Relaxed structures from a DFT study of Al on Ga's site next to interstitial Ga in Ga2O3 (C2/m); at a 4-fold site of Ga

They can include metastable forms, forms that only their symmetry keeps from distorting, and reference structures, such as a clean host or a free molecule. Many lattices were held, and may come from another functional. Learned potentials proposed many of the starting structures, and made any amorphous part.

A supercell with the defect (1 Al, 32 Ga and 48 O atoms, charge +1), relaxed in HSE06:
81
Lattice="-7.5171 -1.5199 5.6388 -6.1283 7.5996 -0.0022 -4.7395 -7.5996 -5.6432" pbc="T T T"
O -8.817 -3.004 -5.278
Ga -6.95 -6.092 -4.591
Ga -6.947 -3.008 -4.628
O -11.214 -1.602 -4.342
O -5.042 -6.082 -4.214
Ga -10.266 -0.082 -4.119
Ga -10.145 -3.052 -3.971
O -7.337 -7.642 -3.472
O -7.325 -4.533 -3.505
O -7.225 -1.526 -3.436
O -7.337 1.526 -3.159
O -3.318 -4.237 -2.509
O -9.477 -0.325 -2.495
O -9.646 -6.094 -2.189
O -9.699 -3.087 -2.201
O -3.53 -1.488 -2.227
Ga -9.006 1.519 -2.017
Ga -7 -4.479 -1.727
Ga -12.942 -3.055 -1.669
Ga -6.789 -1.506 -1.665
Ga -13.149 -0.088 -1.685
Al -6.458 1.521 -1.553
O -11.969 -4.588 -1.41
O -5.836 -3.073 -1.426
O -11.984 -1.496 -1.405
O -5.731 -0.029 -1.378
O -12.358 1.514 -1.374
O -5.728 3.073 -1.404
Ga -3.91 -3.036 -1.122
Ga -10.047 -1.538 -1.101
Ga -10.085 -7.596 -1.043
Ga -10.078 -4.569 -1.041
Ga -3.843 -0.025 -1.022
Ga -10.714 1.528 -0.567
O -14.287 -3.008 -0.376
O -8.149 -1.484 -0.378
O -1.995 -0.004 -0.352
O -7.816 1.512 -0.409
O -8.166 4.495 -0.382
O -8.214 -4.501 -0.335
O -14.335 -0.027 -0.226
O -10.21 -6.094 0.332
O -16.366 -1.507 0.328
O -4.067 -1.549 0.33
O -10.241 -3.021 0.353
O -10.263 -0.085 0.418
O -4.079 1.52 0.365
O -10.284 3.116 0.441
Ga -8.344 -3.011 1.046
Ga -8.263 -0.011 1.002
Ga -14.445 1.555 1.033
Ga -8.287 3.037 1.021
Ga -8.358 6.027 1.043
Ga -14.49 -1.543 1.072
O -12.582 -4.497 1.28
O -12.477 1.507 1.337
O -6.426 -2.983 1.371
O -12.594 -1.501 1.421
O -6.373 -0.003 1.397
O -6.381 3.029 1.382
Ga -11.634 -6.012 1.513
Ga -11.568 -3.016 1.659
Ga -5.379 -1.509 1.658
Ga -5.393 1.518 1.689
Ga -11.551 -0.051 1.756
Ga -11.62 3.109 1.76
O -8.67 1.504 2.125
O -8.534 -4.554 2.191
O -8.679 -1.497 2.188
O -8.672 4.525 2.204
O -11.037 6.108 3.432
O -11.076 0.014 3.49
O -11.042 3.069 3.467
Ga -8.208 -1.525 3.949
Ga -8.235 1.51 3.911
Ga -14.324 3.032 3.984
O -13.337 4.566 4.247
O -7.239 0.006 4.262
Ga -11.374 1.561 4.636
Ga -11.425 4.589 4.586
O -9.52 1.52 5.262

A supercell with the defect (1 Al, 32 Ga and 48 O atoms, charge +1), relaxed in PBEsol:
81
Lattice="-7.5171 -1.5199 5.6388 -6.1283 7.5996 -0.0022 -4.7395 -7.5996 -5.6432" pbc="T T T"
O -8.824 -2.997 -5.29
Ga -6.959 -6.093 -4.593
Ga -6.951 -3.006 -4.629
O -11.218 -1.605 -4.333
O -5.057 -6.082 -4.21
Ga -10.271 -0.079 -4.115
Ga -10.138 -3.052 -3.962
O -7.381 -7.647 -3.486
O -7.373 -4.531 -3.517
O -7.256 -1.527 -3.435
O -7.331 1.529 -3.166
O -3.314 -4.246 -2.496
O -9.481 -0.312 -2.479
O -9.613 -6.09 -2.182
O -9.664 -3.084 -2.194
O -3.494 -1.499 -2.223
Ga -9.002 1.521 -2.018
Ga -7.018 -4.481 -1.74
Ga -12.95 -3.057 -1.673
Ga -6.796 -1.514 -1.666
Ga -13.166 -0.097 -1.698
Al -6.448 1.52 -1.55
O -11.966 -4.589 -1.417
O -5.84 -3.082 -1.434
O -11.986 -1.498 -1.41
O -5.727 -0.041 -1.38
O -12.346 1.508 -1.437
O -5.719 3.084 -1.422
Ga -3.92 -3.04 -1.111
Ga -10.056 -1.54 -1.091
Ga -10.083 -7.592 -1.039
Ga -10.078 -4.569 -1.034
Ga -3.839 -0.031 -1.024
Ga -10.736 1.528 -0.559
O -14.285 -3.005 -0.362
O -8.149 -1.487 -0.369
O -7.824 1.514 -0.403
O -8.163 4.497 -0.374
O -8.206 -4.508 -0.322
O -1.991 -0.007 -0.342
O -14.327 -0.023 -0.215
O -10.211 -6.095 0.332
O -10.244 -3.026 0.347
O -4.075 -1.554 0.318
O -16.368 -1.501 0.328
O -4.089 1.52 0.35
O -10.256 -0.095 0.403
O -10.277 3.13 0.426
Ga -8.341 -3.009 1.047
Ga -8.265 -0.011 1.003
Ga -14.436 1.552 1.037
Ga -8.289 3.036 1.022
Ga -8.361 6.023 1.039
Ga -14.491 -1.539 1.081
O -12.587 -4.498 1.288
O -12.448 1.511 1.301
O -6.426 -2.977 1.377
O -12.593 -1.502 1.428
O -6.377 0.001 1.408
O -6.384 3.03 1.384
Ga -11.638 -6.017 1.518
Ga -11.563 -3.019 1.668
Ga -5.37 -1.504 1.668
Ga -5.385 1.52 1.699
Ga -11.536 -0.055 1.761
Ga -11.606 3.118 1.767
O -8.706 1.503 2.12
O -8.544 -4.555 2.191
O -8.711 -1.495 2.187
O -8.704 4.522 2.202
O -10.999 6.113 3.44
O -11.049 0.014 3.495
O -11 3.072 3.469
Ga -8.212 -1.522 3.945
Ga -8.242 1.511 3.905
Ga -14.327 3.04 3.985
O -13.329 4.572 4.244
O -7.236 0.009 4.258
Ga -11.37 1.565 4.637
Ga -11.421 4.593 4.589
O -9.516 1.52 5.273

A supercell with the defect (1 Al, 32 Ga and 48 O atoms, charge +1), relaxed in RPBE:
81
Lattice="-7.5171 -1.5199 5.6388 -6.1283 7.5996 -0.0022 -4.7395 -7.5996 -5.6432" pbc="T T T"
O -8.838 -2.994 -5.306
Ga -6.97 -6.094 -4.587
Ga -6.957 -3.005 -4.629
O -11.227 -1.613 -4.316
O -5.072 -6.082 -4.182
Ga -10.28 -0.082 -4.108
Ga -10.127 -3.056 -3.953
O -7.442 -7.651 -3.495
O -7.437 -4.529 -3.525
O -7.287 -1.532 -3.43
O -7.329 1.532 -3.164
O -3.282 -4.23 -2.504
O -9.458 -0.323 -2.482
O -9.566 -6.091 -2.178
O -9.615 -3.09 -2.193
O -3.446 -1.498 -2.227
Ga -9.02 1.524 -2.01
Ga -7.046 -4.479 -1.753
Ga -12.953 -3.058 -1.677
Ga -6.794 -1.515 -1.666
Ga -13.197 -0.107 -1.709
O -5.838 -3.092 -1.453
O -12.359 1.503 -1.488
Al -6.455 1.52 -1.55
O -5.708 3.073 -1.454
O -11.959 -4.593 -1.435
O -11.985 -1.494 -1.428
O -5.72 -0.033 -1.397
Ga -3.92 -3.044 -1.114
Ga -10.055 -1.54 -1.094
Ga -10.079 -7.59 -1.033
Ga -10.073 -4.572 -1.027
Ga -3.827 -0.028 -1.033
Ga -10.768 1.529 -0.569
O -14.273 -3.001 -0.351
O -8.135 -1.49 -0.361
O -7.818 1.515 -0.399
O -8.151 4.498 -0.365
O -8.193 -4.511 -0.303
O -1.975 -0.01 -0.328
O -14.318 -0.023 -0.199
O -10.219 -6.097 0.337
O -10.252 -3.029 0.338
O -4.09 -1.555 0.301
O -16.377 -1.496 0.331
O -4.105 1.519 0.33
O -10.259 -0.106 0.385
O -10.281 3.143 0.411
Ga -8.273 -0.008 0.999
Ga -8.3 3.034 1.023
Ga -8.371 6.019 1.04
Ga -8.342 -3.006 1.052
Ga -14.496 -1.535 1.099
Ga -14.434 1.548 1.055
O -12.592 -4.495 1.295
O -12.43 1.513 1.283
O -6.425 -2.968 1.389
O -12.59 -1.5 1.438
O -6.386 0.005 1.43
O -6.39 3.029 1.392
Ga -11.644 -6.018 1.526
Ga -11.555 -3.018 1.675
Ga -5.356 -1.496 1.676
Ga -5.375 1.523 1.708
Ga -11.517 -0.056 1.767
Ga -11.593 3.125 1.771
O -8.757 1.502 2.117
O -8.562 -4.55 2.199
O -8.754 -1.492 2.19
O -8.752 4.52 2.206
O -10.952 6.118 3.444
O -10.974 0.017 3.487
O -10.95 3.07 3.464
Ga -8.217 -1.522 3.939
Ga -8.254 1.509 3.894
Ga -14.324 3.04 3.99
O -13.317 4.574 4.236
O -7.232 0.011 4.253
Ga -11.36 1.563 4.63
Ga -11.409 4.595 4.587
O -9.501 1.52 5.288

A supercell with the defect (1 Al, 32 Ga and 48 O atoms, charge +1), relaxed in r2SCAN:
81
Lattice="-7.5171 -1.5199 5.6388 -6.1283 7.5996 -0.0022 -4.7395 -7.5996 -5.6432" pbc="T T T"
O -8.821 -3.002 -5.286
Ga -6.954 -6.093 -4.593
Ga -6.949 -3.008 -4.631
O -11.218 -1.606 -4.336
O -5.052 -6.083 -4.208
Ga -10.269 -0.083 -4.115
Ga -10.14 -3.054 -3.967
O -7.36 -7.646 -3.481
O -7.35 -4.532 -3.512
O -7.237 -1.528 -3.436
O -7.341 1.527 -3.163
O -3.31 -4.234 -2.503
O -9.474 -0.326 -2.487
O -9.627 -6.093 -2.183
O -9.68 -3.089 -2.197
O -3.513 -1.49 -2.225
Ga -9.019 1.52 -2.017
Ga -7.017 -4.476 -1.733
Ga -12.946 -3.056 -1.671
Ga -6.788 -1.507 -1.664
Ga -13.163 -0.096 -1.692
Al -6.468 1.521 -1.556
O -11.966 -4.59 -1.415
O -5.834 -3.078 -1.431
O -11.982 -1.496 -1.408
O -5.729 -0.025 -1.383
O -12.365 1.511 -1.401
O -5.723 3.069 -1.414
Ga -3.914 -3.035 -1.115
Ga -10.049 -1.541 -1.093
Ga -10.082 -7.595 -1.035
Ga -10.079 -4.571 -1.034
Ga -3.84 -0.024 -1.023
Ga -10.733 1.53 -0.57
O -14.285 -3.006 -0.367
O -8.145 -1.488 -0.373
O -7.826 1.513 -0.409
O -8.162 4.498 -0.377
O -8.211 -4.504 -0.324
O -1.99 -0.007 -0.346
O -14.331 -0.026 -0.218
O -10.212 -6.094 0.335
O -10.242 -3.023 0.349
O -16.367 -1.505 0.331
O -4.072 -1.55 0.321
O -10.256 -0.09 0.404
O -4.082 1.519 0.357
O -10.28 3.125 0.43
Ga -8.341 -3.011 1.046
Ga -8.266 -0.009 0.996
Ga -14.439 1.552 1.037
Ga -8.292 3.037 1.02
Ga -8.359 6.025 1.035
Ga -14.492 -1.538 1.08
O -12.586 -4.496 1.283
O -12.462 1.509 1.321
O -6.425 -2.978 1.373
O -12.594 -1.498 1.424
O -6.377 0 1.401
O -6.387 3.029 1.382
Ga -11.637 -6.013 1.519
Ga -11.565 -3.015 1.662
Ga -5.371 -1.505 1.664
Ga -5.388 1.52 1.695
Ga -11.535 -0.052 1.756
Ga -11.609 3.115 1.762
O -8.691 1.504 2.12
O -8.534 -4.554 2.193
O -8.694 -1.495 2.185
O -8.691 4.525 2.203
O -11.017 6.111 3.439
O -11.045 0.014 3.49
O -11.019 3.068 3.469
Ga -8.208 -1.524 3.945
Ga -8.242 1.51 3.907
Ga -14.321 3.034 3.987
O -13.328 4.568 4.246
O -7.235 0.008 4.261
Ga -11.371 1.558 4.635
Ga -11.42 4.589 4.592
O -9.517 1.52 5.27
